Relaxed structures: amorphous Nd0.5Zn0.5O0.91N0.23 on GaN

The learned potential PET-MAD made the insulator by melting and quenching. DFT then relaxed each cell, the stacks only partly.

A periodic stack with two interfaces, and hydrogen caps where the channel is cut (Ga120H18N134Nd28O58Zn28), relaxed in r2SCAN:
386
Lattice="9.5674 5.5237 0 -9.5674 5.5237 0 0 0 50.1663" pbc="T T T"
Ga -0.062 5.561 0.004
Ga -6.386 5.534 0.271
Ga 6.37 5.523 0.452
N 0.011 1.89 0.601
N 3.21 1.881 0.551
N -8.013 4.649 0.628
N -4.79 4.565 0.564
N 1.581 4.62 0.587
N 4.749 4.614 0.646
N -3.172 7.404 0.609
N 0.011 7.405 0.637
N 3.197 7.374 0.634
N -3.175 1.863 0.665
N -1.646 4.631 0.665
N -1.582 10.131 0.669
Ga 0.007 1.854 2.546
Ga 1.588 4.603 2.537
Ga -3.183 7.371 2.55
Ga -3.185 1.876 2.628
Ga 3.186 1.871 2.566
Ga -4.765 4.588 2.575
Ga -1.599 4.61 2.586
Ga 4.749 4.59 2.621
Ga 0.001 7.366 2.572
Ga 3.19 7.363 2.564
Ga -1.567 10.109 2.628
Ga 1.575 10.123 2.603
N 0 0 3.237
N -4.784 2.762 3.237
N -1.595 2.762 3.237
N 1.595 2.762 3.237
N 4.784 2.762 3.237
N -6.378 5.524 3.237
N -3.189 5.524 3.237
N 0 5.524 3.237
N 3.189 5.524 3.237
N 6.378 5.524 3.237
N -1.595 8.286 3.237
N 1.595 8.286 3.237
Ga 0 0 5.194
Ga -4.784 2.762 5.194
Ga -1.595 2.762 5.194
Ga 1.595 2.762 5.194
Ga 4.784 2.762 5.194
Ga -6.378 5.524 5.194
Ga -3.189 5.524 5.194
Ga 0 5.524 5.194
Ga 3.189 5.524 5.194
Ga 6.378 5.524 5.194
Ga -1.595 8.286 5.194
Ga 1.595 8.286 5.194
N -3.189 1.841 5.835
N 0 1.841 5.835
N 3.189 1.841 5.835
N -7.973 4.603 5.835
N -4.784 4.603 5.835
N -1.595 4.603 5.835
N 1.595 4.603 5.835
N 4.784 4.603 5.835
N 7.973 4.603 5.835
N -3.189 7.365 5.835
N 0 7.365 5.835
N 3.189 7.365 5.835
Ga -3.189 1.841 7.792
Ga 0 1.841 7.792
Ga 3.189 1.841 7.792
Ga -7.973 4.603 7.792
Ga -4.784 4.603 7.792
Ga -1.595 4.603 7.792
Ga 1.595 4.603 7.792
Ga 4.784 4.603 7.792
Ga 7.973 4.603 7.792
Ga -3.189 7.365 7.792
Ga 0 7.365 7.792
Ga 3.189 7.365 7.792
N 0 0 8.432
N -4.784 2.762 8.432
N -1.595 2.762 8.432
N 1.595 2.762 8.432
N 4.784 2.762 8.432
N -6.378 5.524 8.432
N -3.189 5.524 8.432
N 0 5.524 8.432
N 3.189 5.524 8.432
N 6.378 5.524 8.432
N -1.595 8.286 8.432
N 1.595 8.286 8.432
Ga 0 0 10.389
Ga -4.784 2.762 10.389
Ga -1.595 2.762 10.389
Ga 1.595 2.762 10.389
Ga 4.784 2.762 10.389
Ga -6.378 5.524 10.389
Ga -3.189 5.524 10.389
Ga 0 5.524 10.389
Ga 3.189 5.524 10.389
Ga 6.378 5.524 10.389
Ga -1.595 8.286 10.389
Ga 1.595 8.286 10.389
N -3.189 1.841 11.029
N 0 1.841 11.029
N 3.189 1.841 11.029
N -7.973 4.603 11.029
N -4.784 4.603 11.029
N -1.595 4.603 11.029
N 1.595 4.603 11.029
N 4.784 4.603 11.029
N 7.973 4.603 11.029
N -3.189 7.365 11.029
N 0 7.365 11.029
N 3.189 7.365 11.029
H -3.189 1.841 12.049
H 0 1.841 12.049
H 3.189 1.841 12.049
H -7.973 4.603 12.049
H -1.595 4.603 12.049
H 4.784 4.603 12.049
H -3.189 7.365 12.049
H 0 7.365 12.049
H 3.189 7.365 12.049
H -3.189 1.841 16.009
H 0 1.841 16.009
H 3.189 1.841 16.009
H -7.973 4.603 16.009
H -1.595 4.603 16.009
H 4.784 4.603 16.009
H -3.189 7.365 16.009
H 0 7.365 16.009
H 3.189 7.365 16.009
N -3.189 1.841 17.029
N 0 1.841 17.029
N 3.189 1.841 17.029
N -7.973 4.603 17.029
N -4.784 4.603 17.029
N -1.595 4.603 17.029
N 1.595 4.603 17.029
N 4.784 4.603 17.029
N 7.973 4.603 17.029
N -3.189 7.365 17.029
N 0 7.365 17.029
N 3.189 7.365 17.029
Ga 0 0 17.669
Ga -4.784 2.762 17.669
Ga -1.595 2.762 17.669
Ga 1.595 2.762 17.669
Ga 4.784 2.762 17.669
Ga -6.378 5.524 17.669
Ga -3.189 5.524 17.669
Ga 0 5.524 17.669
Ga 3.189 5.524 17.669
Ga 6.378 5.524 17.669
Ga -1.595 8.286 17.669
Ga 1.595 8.286 17.669
N 0 0 19.626
N -4.784 2.762 19.626
N -1.595 2.762 19.626
N 1.595 2.762 19.626
N 4.784 2.762 19.626
N -6.378 5.524 19.626
N -3.189 5.524 19.626
N 0 5.524 19.626
N 3.189 5.524 19.626
N 6.378 5.524 19.626
N -1.595 8.286 19.626
N 1.595 8.286 19.626
Ga -3.189 1.841 20.266
Ga 0 1.841 20.266
Ga 3.189 1.841 20.266
Ga -7.973 4.603 20.266
Ga -4.784 4.603 20.266
Ga -1.595 4.603 20.266
Ga 1.595 4.603 20.266
Ga 4.784 4.603 20.266
Ga 7.973 4.603 20.266
Ga -3.189 7.365 20.266
Ga 0 7.365 20.266
Ga 3.189 7.365 20.266
N -3.189 1.841 22.223
N 0 1.841 22.223
N 3.189 1.841 22.223
N -7.973 4.603 22.223
N -4.784 4.603 22.223
N -1.595 4.603 22.223
N 1.595 4.603 22.223
N 4.784 4.603 22.223
N 7.973 4.603 22.223
N -3.189 7.365 22.223
N 0 7.365 22.223
N 3.189 7.365 22.223
Ga 0 0 22.863
Ga -4.784 2.762 22.863
Ga -1.595 2.762 22.863
Ga 1.595 2.762 22.863
Ga 4.784 2.762 22.863
Ga -6.378 5.524 22.863
Ga -3.189 5.524 22.863
Ga 0 5.524 22.863
Ga 3.189 5.524 22.863
Ga 6.378 5.524 22.863
Ga -1.595 8.286 22.863
Ga 1.595 8.286 22.863
N 0 0 24.82
N -4.784 2.762 24.82
N -1.595 2.762 24.82
N 1.595 2.762 24.82
N 4.784 2.762 24.82
N -6.378 5.524 24.82
N -3.189 5.524 24.82
N 0 5.524 24.82
N 3.189 5.524 24.82
N 6.378 5.524 24.82
N -1.595 8.286 24.82
N 1.595 8.286 24.82
Ga -3.183 1.858 25.405
Ga 4.766 4.591 25.396
Ga 3.169 7.367 25.362
Ga 3.186 1.839 25.536
Ga 0.006 1.855 25.546
Ga -7.972 4.614 25.487
Ga -4.781 4.59 25.498
Ga -1.581 4.605 25.521
Ga 1.601 4.598 25.528
Ga -3.188 7.363 25.498
Ga 0 7.351 25.489
Ga -1.563 10.104 25.472
N 3.065 7.369 27.224
N 4.785 4.589 27.324
N -7.979 4.656 27.43
N -3.195 7.338 27.448
N -0.005 7.325 27.419
N 6.374 7.33 27.356
N 0.004 1.894 27.54
N -4.755 4.462 27.48
N -1.547 4.589 27.497
N 1.68 4.59 27.506
N -6.345 7.336 27.543
N -1.56 10.08 27.487
Ga 6.388 5.483 27.718
Ga 4.668 8.032 27.925
Ga 3.266 5.613 28.033
Ga 1.554 8.318 27.988
Ga 4.825 2.811 28.082
Ga -6.331 5.44 28.142
Ga -3.166 5.486 28.107
Ga 0.023 0.034 28.201
Ga -1.653 2.761 28.172
Ga 0.075 5.513 28.208
Ga -1.564 8.188 28.188
Ga 1.65 2.787 28.282
N 4.068 6.528 29.576
O 1.768 8.382 29.793
O -2.247 2.529 29.942
O 5.017 3.266 29.904
O -3.207 5.42 29.936
O -6.141 5.199 29.979
O 0.366 5.521 30.024
O -1.478 7.905 29.977
N -0.029 0.062 30.104
O 1.814 2.848 30.176
Zn 5.139 5.278 30.517
Zn 2.062 6.648 30.467
Zn 7.772 6.299 30.647
Zn 1.553 10.041 30.689
Nd -4.374 3.389 30.87
Zn 0.666 1.596 30.999
Nd -4.832 6.818 31.116
Zn -2.494 8.989 31.096
Nd -1.481 5.817 31.587
N 6.639 5.229 31.779
O 1.916 6.296 32.321
O -2.973 7.542 32.33
Nd 1.88 4.083 32.35
O -3.604 4.775 32.44
O -7.362 4.491 32.53
O 4.624 7.828 32.766
O 3.486 2.076 32.918
O 0.486 1.521 32.986
O -0.261 4.317 33.103
Zn 5.434 6.082 33.234
Zn -7.316 6.232 33.155
Nd 8.603 5.089 33.732
Nd 2.274 8.076 33.714
O 4.042 4.822 33.87
O 0.12 8.695 34.236
Nd -4.141 8.221 34.321
Nd -3.835 3.565 34.44
O 6.843 6.908 34.458
Nd -0.409 2.81 34.951
O -2.434 9.548 35.137
O 3.732 8.836 35.349
N -2.99 6.467 35.462
O -0.361 0.587 35.847
O 1.408 3.487 36.009
Nd 3.178 5.004 35.953
Nd -0.93 7.758 36.016
O 1.536 6.831 36.401
O -2.228 3.259 36.535
N 4.36 3.043 36.576
Zn -2.423 5.173 36.706
Nd 6.892 5.793 36.663
Zn -4.175 7.028 37.012
Zn 3.208 7.931 36.976
Zn 2.668 2.383 37.131
O 4.526 6.395 37.303
O -0.988 9.292 37.724
Nd -8.698 5.252 37.76
O -0.96 5.795 37.883
Zn 0.956 5.859 38.041
O 2.642 9.285 38.246
N -3.857 5.849 38.558
N 2.062 1.591 38.739
Nd -2.186 3.21 38.931
O 7.171 6.505 38.879
Zn -5.229 4.507 38.956
Zn -2.197 6.459 39.322
Zn 1.352 3.282 39.438
N 2.033 5.096 39.424
Zn -0.74 8.823 39.616
O -4.283 2.931 39.719
Nd 4.449 6.106 39.704
Nd -5.243 7.485 40.005
Zn 1.908 9.069 40.231
N 0.36 10.34 40.194
O 5.403 4.016 40.278
O -0.384 2.755 40.416
Zn -7.833 6.127 40.567
N -1.337 7.379 40.723
O -6.077 5.058 40.759
Zn 1.393 6.046 41.009
O 2.687 7.54 41.055
Nd 7.803 6.103 41.171
Zn -2.795 8.66 41.397
O 2.514 2.082 41.582
Nd -5.011 3.327 41.945
O 5.446 6.578 41.98
O -3.933 7.205 42.201
Nd 0.572 2.854 42.532
O -2.854 4.204 42.521
O 0.625 5.287 42.673
O 7.449 4.368 42.777
Nd -1.883 6.123 42.753
N -1.267 1.668 43.183
Nd -5.777 6.851 43.562
Nd 5.47 5.116 43.813
O -5.643 4.422 43.976
Zn 2.019 5.178 44.04
O 3.462 3.925 44.055
O -8.052 6.34 44.126
Nd -2.613 3.006 44.526
Nd 8.898 5.373 44.539
Zn -7.311 4.594 44.744
N -1.871 5.309 45.435
O 5.281 6.955 45.427
Zn -0.091 5.69 45.611
O -4.889 7.411 45.594
O 6.796 4.477 45.746
O 0.897 9.289 45.692
N 1.742 5.67 45.867
O -1.269 1.594 45.989
Nd 3.445 3.451 46.638
Nd -2.952 7.479 46.799
Nd 3.109 7.46 46.818
Nd 6.638 6.263 47.245
Zn -1.871 4.601 47.437
Zn -0.004 1.955 47.453
Zn 0.196 9.354 47.519
Zn 1.268 4.825 47.679
N 1.586 2.866 48.032
O 5.039 3.05 48.246
O 3.127 5.511 48.239
O -1.728 2.81 48.306
O 9.248 5.639 48.28
O -3.263 5.689 48.281
O 4.913 7.693 48.282
O -1.432 8.518 48.262
O -0.321 5.561 48.361
O 1.786 8.521 48.354
Ga 1.584 2.798 49.94
Ga 4.841 2.797 50.039
Ga 4.787 8.214 50.022
Ga -0.045 0.067 50.097
Ga -1.594 2.821 50.138
Ga -3.2 5.567 50.085
Ga 3.174 5.557 50.082
Ga -1.564 8.3 50.063
Ga 1.614 8.3 50.147

A periodic stack with two interfaces, and hydrogen caps where the channel is cut (Ga120H18N134Nd28O58Zn28), relaxed in r2SCAN:
386
Lattice="9.5674 5.5237 0 -9.5674 5.5237 0 0 0 49.4704" pbc="T T T"
Ga 0.037 5.542 0.001
Ga -3.158 5.519 0.065
Ga 1.597 8.296 0.405
N -3.171 1.871 0.55
N -0.032 1.852 0.576
N -7.93 4.635 0.615
N -1.55 4.604 0.622
N 1.589 4.552 0.619
N 4.803 4.615 0.622
N -6.35 7.341 0.611
N -3.179 7.377 0.635
N -0.03 7.398 0.636
N -1.6 10.115 0.622
N -4.754 4.552 0.657
N 3.164 7.313 0.692
Ga -3.171 1.847 2.53
Ga -0.009 1.86 2.531
Ga 3.189 1.848 2.557
Ga -7.968 4.64 2.62
Ga -4.782 4.597 2.592
Ga -1.588 4.587 2.573
Ga 1.597 4.586 2.558
Ga 4.793 4.604 2.569
Ga 7.965 4.601 2.562
Ga 3.209 7.344 2.647
Ga -3.191 7.373 2.578
Ga -0.033 7.357 2.623
N 0 0 3.237
N -4.784 2.762 3.237
N -1.595 2.762 3.237
N 1.595 2.762 3.237
N 4.784 2.762 3.237
N -6.378 5.524 3.237
N -3.189 5.524 3.237
N 0 5.524 3.237
N 3.189 5.524 3.237
N 6.378 5.524 3.237
N -1.595 8.286 3.237
N 1.595 8.286 3.237
Ga 0 0 5.194
Ga -4.784 2.762 5.194
Ga -1.595 2.762 5.194
Ga 1.595 2.762 5.194
Ga 4.784 2.762 5.194
Ga -6.378 5.524 5.194
Ga -3.189 5.524 5.194
Ga 0 5.524 5.194
Ga 3.189 5.524 5.194
Ga 6.378 5.524 5.194
Ga -1.595 8.286 5.194
Ga 1.595 8.286 5.194
N -3.189 1.841 5.835
N 0 1.841 5.835
N 3.189 1.841 5.835
N -7.973 4.603 5.835
N -4.784 4.603 5.835
N -1.595 4.603 5.835
N 1.595 4.603 5.835
N 4.784 4.603 5.835
N 7.973 4.603 5.835
N -3.189 7.365 5.835
N 0 7.365 5.835
N 3.189 7.365 5.835
Ga -3.189 1.841 7.792
Ga 0 1.841 7.792
Ga 3.189 1.841 7.792
Ga -7.973 4.603 7.792
Ga -4.784 4.603 7.792
Ga -1.595 4.603 7.792
Ga 1.595 4.603 7.792
Ga 4.784 4.603 7.792
Ga 7.973 4.603 7.792
Ga -3.189 7.365 7.792
Ga 0 7.365 7.792
Ga 3.189 7.365 7.792
N 0 0 8.432
N -4.784 2.762 8.432
N -1.595 2.762 8.432
N 1.595 2.762 8.432
N 4.784 2.762 8.432
N -6.378 5.524 8.432
N -3.189 5.524 8.432
N 0 5.524 8.432
N 3.189 5.524 8.432
N 6.378 5.524 8.432
N -1.595 8.286 8.432
N 1.595 8.286 8.432
Ga 0 0 10.389
Ga -4.784 2.762 10.389
Ga -1.595 2.762 10.389
Ga 1.595 2.762 10.389
Ga 4.784 2.762 10.389
Ga -6.378 5.524 10.389
Ga -3.189 5.524 10.389
Ga 0 5.524 10.389
Ga 3.189 5.524 10.389
Ga 6.378 5.524 10.389
Ga -1.595 8.286 10.389
Ga 1.595 8.286 10.389
N -3.189 1.841 11.029
N 0 1.841 11.029
N 3.189 1.841 11.029
N -7.973 4.603 11.029
N -4.784 4.603 11.029
N -1.595 4.603 11.029
N 1.595 4.603 11.029
N 4.784 4.603 11.029
N 7.973 4.603 11.029
N -3.189 7.365 11.029
N 0 7.365 11.029
N 3.189 7.365 11.029
H -3.189 1.841 12.049
H 0 1.841 12.049
H 3.189 1.841 12.049
H -7.973 4.603 12.049
H -1.595 4.603 12.049
H 4.784 4.603 12.049
H -3.189 7.365 12.049
H 0 7.365 12.049
H 3.189 7.365 12.049
H -3.189 1.841 16.009
H 0 1.841 16.009
H 3.189 1.841 16.009
H -7.973 4.603 16.009
H -1.595 4.603 16.009
H 4.784 4.603 16.009
H -3.189 7.365 16.009
H 0 7.365 16.009
H 3.189 7.365 16.009
N -3.189 1.841 17.029
N 0 1.841 17.029
N 3.189 1.841 17.029
N -7.973 4.603 17.029
N -4.784 4.603 17.029
N -1.595 4.603 17.029
N 1.595 4.603 17.029
N 4.784 4.603 17.029
N 7.973 4.603 17.029
N -3.189 7.365 17.029
N 0 7.365 17.029
N 3.189 7.365 17.029
Ga 0 0 17.669
Ga -4.784 2.762 17.669
Ga -1.595 2.762 17.669
Ga 1.595 2.762 17.669
Ga 4.784 2.762 17.669
Ga -6.378 5.524 17.669
Ga -3.189 5.524 17.669
Ga 0 5.524 17.669
Ga 3.189 5.524 17.669
Ga 6.378 5.524 17.669
Ga -1.595 8.286 17.669
Ga 1.595 8.286 17.669
N 0 0 19.626
N -4.784 2.762 19.626
N -1.595 2.762 19.626
N 1.595 2.762 19.626
N 4.784 2.762 19.626
N -6.378 5.524 19.626
N -3.189 5.524 19.626
N 0 5.524 19.626
N 3.189 5.524 19.626
N 6.378 5.524 19.626
N -1.595 8.286 19.626
N 1.595 8.286 19.626
Ga -3.189 1.841 20.266
Ga 0 1.841 20.266
Ga 3.189 1.841 20.266
Ga -7.973 4.603 20.266
Ga -4.784 4.603 20.266
Ga -1.595 4.603 20.266
Ga 1.595 4.603 20.266
Ga 4.784 4.603 20.266
Ga 7.973 4.603 20.266
Ga -3.189 7.365 20.266
Ga 0 7.365 20.266
Ga 3.189 7.365 20.266
N -3.189 1.841 22.223
N 0 1.841 22.223
N 3.189 1.841 22.223
N -7.973 4.603 22.223
N -4.784 4.603 22.223
N -1.595 4.603 22.223
N 1.595 4.603 22.223
N 4.784 4.603 22.223
N 7.973 4.603 22.223
N -3.189 7.365 22.223
N 0 7.365 22.223
N 3.189 7.365 22.223
Ga 0 0 22.863
Ga -4.784 2.762 22.863
Ga -1.595 2.762 22.863
Ga 1.595 2.762 22.863
Ga 4.784 2.762 22.863
Ga -6.378 5.524 22.863
Ga -3.189 5.524 22.863
Ga 0 5.524 22.863
Ga 3.189 5.524 22.863
Ga 6.378 5.524 22.863
Ga -1.595 8.286 22.863
Ga 1.595 8.286 22.863
N 0 0 24.82
N -4.784 2.762 24.82
N -1.595 2.762 24.82
N 1.595 2.762 24.82
N 4.784 2.762 24.82
N -6.378 5.524 24.82
N -3.189 5.524 24.82
N 0 5.524 24.82
N 3.189 5.524 24.82
N 6.378 5.524 24.82
N -1.595 8.286 24.82
N 1.595 8.286 24.82
Ga -7.964 4.635 25.428
Ga 4.813 4.602 25.433
Ga 3.208 7.373 25.4
Ga -3.174 1.843 25.519
Ga -0.014 1.845 25.495
Ga -4.78 4.604 25.504
Ga -1.603 4.607 25.534
Ga 1.564 4.587 25.465
Ga 7.961 4.606 25.5
Ga -6.38 7.356 25.482
Ga -3.192 7.357 25.49
Ga -0.027 7.351 25.456
N -0.016 1.827 27.435
N -7.926 4.626 27.388
N 7.941 4.604 27.45
N 4.807 4.653 27.377
N -6.376 7.322 27.413
N -3.216 7.368 27.445
N -0.018 7.383 27.442
N 3.18 7.357 27.403
N -3.164 1.869 27.46
N -4.785 4.571 27.467
N 1.561 4.584 27.461
N -1.603 4.671 27.491
Ga 3.178 5.487 27.733
Ga 1.584 8.312 27.723
Ga 4.74 2.798 28.043
Ga 0.012 11.027 28.031
Ga 1.606 2.7 28.099
Ga -3.252 5.549 28.149
Ga -1.637 8.286 28.105
Ga 4.809 8.251 28.141
Ga -1.569 2.809 28.217
Ga -6.337 5.509 28.171
Ga 6.353 5.584 28.226
Ga 0.007 5.571 28.274
O 4.585 3.103 29.782
O 0.184 10.573 29.822
O 1.613 2.515 29.894
O 4.56 8.023 29.928
O -6.32 5.287 30.02
O -1.689 8.297 29.981
N -1.389 3.091 30.082
O -3.49 5.641 30.1
N 6.387 5.671 30.137
N 0.081 5.742 30.17
Zn 7.972 4.705 30.357
Zn -1.719 4.994 30.44
Zn 0.499 3.824 30.773
Zn -4.925 4.195 30.916
Zn -2.194 1.709 30.992
Nd -7.944 6.229 31.277
Nd -3.727 7.915 31.324
Nd 0.156 7.884 31.616
Nd 4.68 6.472 31.726
O 2.212 7.017 32.315
O -4.879 3.252 32.646
O 0.422 10.076 32.62
N 0.707 3.51 32.739
O 4.279 3.788 32.764
O 6.828 6.649 32.777
O -1.803 8.082 32.85
Zn -0.836 4.104 33.475
O -7.111 6.622 33.456
Nd 2.294 5.086 33.682
Zn 3.072 8.24 33.665
Zn -5.605 7.75 33.84
Zn 0.731 2.132 34.031
Nd 7.972 4.903 33.976
O 4.096 6.597 34.332
O -2.311 4.481 34.373
Zn -8.117 5.175 34.477
Nd -3.527 2.487 34.647
O 0.422 6.174 34.829
Nd -1.964 6.777 34.836
O -4.276 6.875 34.775
N -0.014 0.824 35.117
O 2.266 9.138 35.176
O -0.926 8.805 35.648
O 6.578 5.697 35.781
Zn 0.838 7.934 35.78
O 2.5 4.287 35.88
Zn 0.96 5.368 36.627
Nd 4.302 5.948 36.675
Zn -0.718 1.07 36.816
N -4.563 3.047 36.78
Nd -4.577 5.671 36.831
Zn 3.109 2.84 36.853
O -2.611 6.941 37.102
O 2.069 6.962 37.176
Zn 3.098 8.727 37.226
Nd -2.412 9.341 37.358
O 4.905 3.897 37.511
O -0.241 4.933 37.974
N -6.162 6.949 38.006
N -1.274 1.221 38.551
O 2.258 9.229 38.893
Nd -3.495 2.743 39.016
O -3.923 5.176 39.022
Zn 4.468 2.672 39.053
Nd -1.801 6.159 39.161
O 4.51 6.492 39.225
Nd 0.183 3.168 39.382
O -1.619 8.588 39.439
Nd 2.427 7.153 39.967
Nd -6.394 5.474 40.13
Nd -0.586 10.617 40.301
N -1.765 3.952 40.405
O 1.61 4.99 40.607
Zn 5.041 5.299 40.63
O 1.774 2.039 40.68
N 4.91 3.402 40.75
O -4.882 3.461 41.054
Zn 2.946 3.596 41.129
Zn -2.77 8.443 41.136
Zn -3.451 4.803 41.18
O -8.292 4.819 41.51
O -2.877 6.558 41.707
O -1.163 1.176 41.781
Zn -1.315 3.159 42.055
O -5.925 6.016 42.309
O 2.159 7.385 42.271
O -1.533 9.455 42.274
O 5.279 6.111 42.39
Nd 1.47 1.395 42.908
O 2.957 3.789 43.16
Nd 1.045 5.216 43.181
Nd 4.205 8.126 43.188
Nd 0.664 8.962 43.326
Nd -4.504 7.23 43.413
Nd 7.414 5.767 43.54
N -0.233 3.284 43.592
Zn 4.432 4.945 43.688
O -9.448 5.497 44.373
O -3.24 2.58 44.49
O 0.1 7.106 44.614
O 5.682 3.793 44.764
O -6.568 7.061 44.866
O 2.533 9.019 44.907
Zn -1.343 2.979 45.049
O 3.87 6.316 45.019
O -3.692 5.959 45.209
O 1.357 4.886 45.442
Nd 3.139 3.572 45.996
Nd -7.827 5.69 46.19
Nd -1.523 6.483 46.16
Nd 1.994 6.99 46.183
Nd -3.962 3.804 46.352
Zn 6.411 3.832 46.656
Zn 4.826 6.266 46.809
Zn 0.324 3.848 46.93
Zn -4.642 6.576 46.865
Zn -1.473 1.03 47.098
N -1.6 3.006 47.134
N 1.647 2.505 47.422
N 6.471 5.589 47.447
O -1.714 8.253 47.491
O 4.865 2.813 47.577
O -5.998 5.351 47.586
O 3.182 5.466 47.623
O 0.102 5.777 47.645
O -0.021 10.93 47.636
O -3.115 5.503 47.713
O 4.318 8.033 47.656
Ga 1.614 2.682 49.278
Ga -1.58 2.832 49.253
Ga -6.281 5.514 49.419
Ga 3.169 5.457 49.449
Ga 6.392 5.529 49.356
Ga -1.626 8.313 49.357
Ga 4.791 2.777 49.451
Ga 9.557 5.522 49.456
Ga 4.732 8.238 49.464
